Relaxed surfaces of GaInS2 (P63mc)

Miller indices refer to the conventional cell with roughly a = 3.7 Å, c = 15.7 Å. A slab's termination, or an adsorbate's site, needn't be the most stable one. Unless it was free, the lattice is the bulk crystal's, which may come from another functional.

A (0001) slab (2 Ga, 2 In and 4 S atoms), relaxed in r2SCAN+rVV10 with the first 4 atoms held:
8
Lattice="3.7129 0 0 -1.8565 3.2155 0 0 0 27.2381" pbc="T T F"
In 1.856 1.072 10.797
S 0 2.144 12.063
S 1.856 1.072 15.175
Ga 0 2.144 16.184
S 0 2.144 7.161
Ga 1.856 1.072 8.179
In 0 2.144 18.803
S 1.856 1.072 20.064

A (11-20) slab (14 Ga, 14 In and 28 S atoms), relaxed in r2SCAN+rVV10:
56
Lattice="6.431 0 0 0 16.0106 0 0 0 25.4787" pbc="T T F"
S 4.435 6.358 6.742
S 1.996 14.363 6.742
S 4.255 1.589 7.338
In 2.406 5.258 7.287
S 2.176 9.594 7.338
In 4.025 13.263 7.287
Ga 2.383 2.66 7.667
Ga 4.048 10.665 7.667
In 5.348 5.349 8.829
In 1.083 13.354 8.829
S 1.073 6.612 8.876
S 5.358 14.617 8.876
Ga 5.287 2.731 9.035
Ga 1.144 10.736 9.035
S 0.976 1.652 9.158
S 5.455 9.657 9.158
In 2.115 5.404 10.85
S 4.294 6.606 10.781
In 4.316 13.41 10.85
S 2.137 14.611 10.781
S 4.237 1.78 10.946
Ga 2.104 2.77 10.941
S 2.194 9.786 10.946
Ga 4.327 10.776 10.941
S 1.002 1.771 12.739
Ga 5.297 2.825 12.739
In 5.322 5.432 12.739
S 1.069 6.664 12.739
S 5.429 9.776 12.739
Ga 1.134 10.83 12.739
In 1.109 13.437 12.739
S 5.362 14.67 12.739
S 4.237 1.78 14.533
Ga 2.104 2.77 14.537
S 2.194 9.786 14.533
Ga 4.327 10.776 14.537
In 2.115 5.404 14.629
In 4.316 13.41 14.629
S 4.294 6.606 14.697
S 2.137 14.611 14.697
S 0.976 1.652 16.32
S 5.455 9.657 16.32
Ga 5.287 2.731 16.444
Ga 1.144 10.736 16.444
In 5.348 5.349 16.65
S 1.073 6.612 16.603
In 1.083 13.354 16.65
S 5.358 14.617 16.603
Ga 2.383 2.66 17.812
Ga 4.048 10.665 17.812
S 4.255 1.589 18.14
S 2.176 9.594 18.14
In 2.406 5.258 18.192
In 4.025 13.263 18.192
S 4.435 6.358 18.737
S 1.996 14.363 18.737

A (10-13) slab (20 Ga, 20 In and 40 S atoms), relaxed in r2SCAN+rVV10 with the first 32 atoms held:
80
Lattice="7.4258 0 0 1.8565 18.6921 0 0 0 28.1468" pbc="T T F"
Ga 3.713 4.749 11.363
Ga 7.426 4.749 11.363
Ga 3.713 13.819 11.822
Ga 7.426 13.819 11.822
S 3.713 18.252 11.99
S 7.426 18.252 11.99
S 1.856 12.401 12.219
S 5.569 12.401 12.219
S 1.856 8.629 12.449
S 5.569 8.629 12.449
S 3.713 2.779 12.678
S 7.426 2.779 12.678
In 3.713 6.992 12.714
In 7.426 6.992 12.714
In 3.713 16.061 13.173
In 7.426 16.061 13.173
Ga 1.856 3.09 14.117
Ga 5.569 3.09 14.117
Ga 1.856 12.159 14.576
Ga 5.569 12.159 14.576
S 1.856 16.592 14.744
S 5.569 16.592 14.744
S 3.713 10.742 14.974
S 7.426 10.742 14.974
S 3.713 6.97 15.203
S 7.426 6.97 15.203
S 1.856 1.119 15.433
S 5.569 1.119 15.433
In 1.856 5.332 15.468
In 5.569 5.332 15.468
In 1.856 14.402 15.927
In 5.569 14.402 15.927
In 8.134 9.104 6.695
In 1.852 3.664 7.065
S 3.651 5.917 7.275
S 7.498 6.13 7.303
Ga 5.525 6.518 8.485
S 0.199 0.991 8.697
S 3.496 1.033 8.726
Ga 1.931 6.516 8.73
S 7.43 10.121 9.108
S 3.728 10.308 9.236
In 5.575 2.006 9.274
S 3.715 13.988 9.42
S 7.424 13.993 9.422
Ga 1.861 15.388 9.638
Ga 5.566 15.397 9.62
S 5.578 4.408 9.947
In 5.496 8.782 9.889
S 1.851 4.406 9.97
In 1.952 8.835 9.95
In 1.876 17.916 10.379
In 5.548 17.926 10.376
Ga 3.727 1.392 16.883
Ga 7.412 1.392 16.883
Ga 3.711 10.517 17.301
Ga 7.427 10.518 17.304
S 7.426 14.882 17.548
S 3.713 14.884 17.556
S 1.857 9.249 17.87
S 5.569 9.253 17.872
S 1.857 5.228 17.981
S 5.569 5.27 17.98
S 5.671 18.114 18.026
S 9.179 18.115 18.027
In 3.742 3.603 18.299
In 7.397 3.603 18.299
In 3.713 12.645 18.732
In 7.426 12.649 18.731
Ga 3.713 18.506 18.927
Ga 1.856 9.987 20.205
Ga 5.571 9.989 20.209
S 1.856 12.377 20.358
S 5.57 12.378 20.359
In 1.857 1.806 20.628
S 3.85 3.212 20.793
S 7.289 3.212 20.793
Ga 5.57 1.292 20.892
S 3.713 9.154 21.112
S 7.427 9.15 21.114

A (10-17) slab (12 Ga, 12 In and 24 S atoms), relaxed in r2SCAN+rVV10 with the first 24 atoms held:
48
Lattice="3.7129 0 0 1.8565 27.6218 0 0 0 27.9567" pbc="T T F"
Ga 3.713 23.076 11.098
S 3.713 7.37 11.208
In 1.856 27.214 11.368
S 3.713 15.447 11.468
Ga 1.856 7.082 12.652
S 3.713 18.998 12.761
In 3.713 11.22 12.921
Ga 1.856 20.456 12.962
S 3.713 27.074 13.021
S 1.856 4.75 13.072
In 3.713 24.594 13.232
S 1.856 12.827 13.331
Ga 3.713 4.461 14.515
S 1.856 16.378 14.625
In 1.856 8.599 14.785
Ga 3.713 17.836 14.826
S 3.713 2.13 14.936
S 1.856 24.454 14.885
In 1.856 21.974 15.096
S 3.713 10.206 15.195
Ga 1.856 1.841 16.379
S 3.713 13.757 16.489
In 3.713 5.979 16.649
S 3.713 21.834 16.748
S 1.856 26.641 7.176
S 3.713 12.826 7.926
Ga 1.856 0.062 8.201
Ga 1.856 12.212 8.998
S 3.713 24.103 9.026
Ga 1.856 25.553 9.291
S 1.856 9.919 9.434
In 1.856 2.385 9.466
Ga 3.713 9.683 10.849
S 1.856 21.616 10.911
In 1.856 14.022 11.118
S 3.713 2.12 11.156
Ga 1.856 14.972 16.435
S 3.713 27.08 16.65
In 3.713 19.305 16.982
S 1.856 7.567 17.076
Ga 3.713 0.058 17.951
S 1.856 18.89 18.596
In 1.856 3.178 18.66
S 3.713 4.832 18.914
In 1.856 16.388 18.967
S 3.713 15.613 20.226
In 3.713 0.501 20.545
S 1.856 2.148 20.979
